Relaxed surfaces of ZnAlAsSe (R3m)

Miller indices refer to the conventional cell with roughly a = 4.1 Å, c = 19.9 Å. A slab's termination, or an adsorbate's site, needn't be the most stable one. Unless it was free, the lattice is the bulk crystal's, which may come from another functional.

A (11-20) slab with O added as an adsorbate (4 Al, 4 As, 1 O, 4 Se and 4 Zn atoms), relaxed in r2SCAN+rVV10 with the first 8 atoms held:
17
Lattice="6.9178 0 0 -2.3092 6.5262 0 0 0 19.9353" pbc="T T F"
As 2.329 0.774 5.438
Se 4.464 4.087 5.581
Al 2.443 3.023 6.229
Zn -2.064 6.421 6.2
Al 3.265 0.072 7.569
Zn 5.645 3.33 7.601
Se 5.581 0.858 7.768
As 1.006 4.148 7.786
As 2.172 0.887 9.716
Se 4.527 4.133 9.686
Al 2.245 3.357 9.75
Zn 6.774 0.132 9.878
O 1.615 4.443 10.981
Al 1.173 6.169 11.363
Zn 5.721 3.134 11.587
Se 5.554 0.723 11.915
As 0.632 4.232 12.714

A (11-20) slab with O added as an adsorbate (4 Al, 4 As, 1 O, 4 Se and 4 Zn atoms), relaxed in r2SCAN+rVV10 with the first 8 atoms held:
17
Lattice="6.9178 0 0 -2.3092 6.5262 0 0 0 19.9353" pbc="T T F"
As 2.329 0.774 5.438
Se 4.464 4.087 5.581
Al 2.443 3.023 6.229
Zn -2.064 6.421 6.2
Al 3.265 0.072 7.569
Zn 5.645 3.33 7.601
Se 5.581 0.858 7.768
As 1.006 4.148 7.786
As 2.112 0.888 9.62
Se 4.435 4.018 9.691
Zn 4.478 6.488 9.808
Al 2.064 3.344 9.868
Zn -0.949 2.835 11.171
Al 1.113 6.52 11.387
Se 5.62 0.549 11.879
As 1.079 3.631 12.125
O 0.454 5.337 12.397

A (11-20) slab (4 Al, 4 As, 4 Se and 4 Zn atoms), relaxed in r2SCAN+rVV10 with the first 8 atoms held:
16
Lattice="6.9178 0 0 -2.3092 6.5262 0 0 0 19.9353" pbc="T T F"
As 2.329 0.774 5.438
Se 4.464 4.087 5.581
Al 2.443 3.023 6.229
Zn -2.064 6.421 6.2
Al 3.265 0.072 7.569
Zn 5.645 3.33 7.601
Se 5.581 0.858 7.768
As 1.006 4.148 7.786
As 2.162 0.884 9.65
Se 4.425 4.12 9.667
Zn 6.802 0.066 9.831
Al 2.109 3.335 9.868
Zn -0.91 3.154 11.233
Al 1.292 6.283 11.204
Se 5.624 0.819 11.854
As 1.173 4.035 11.998
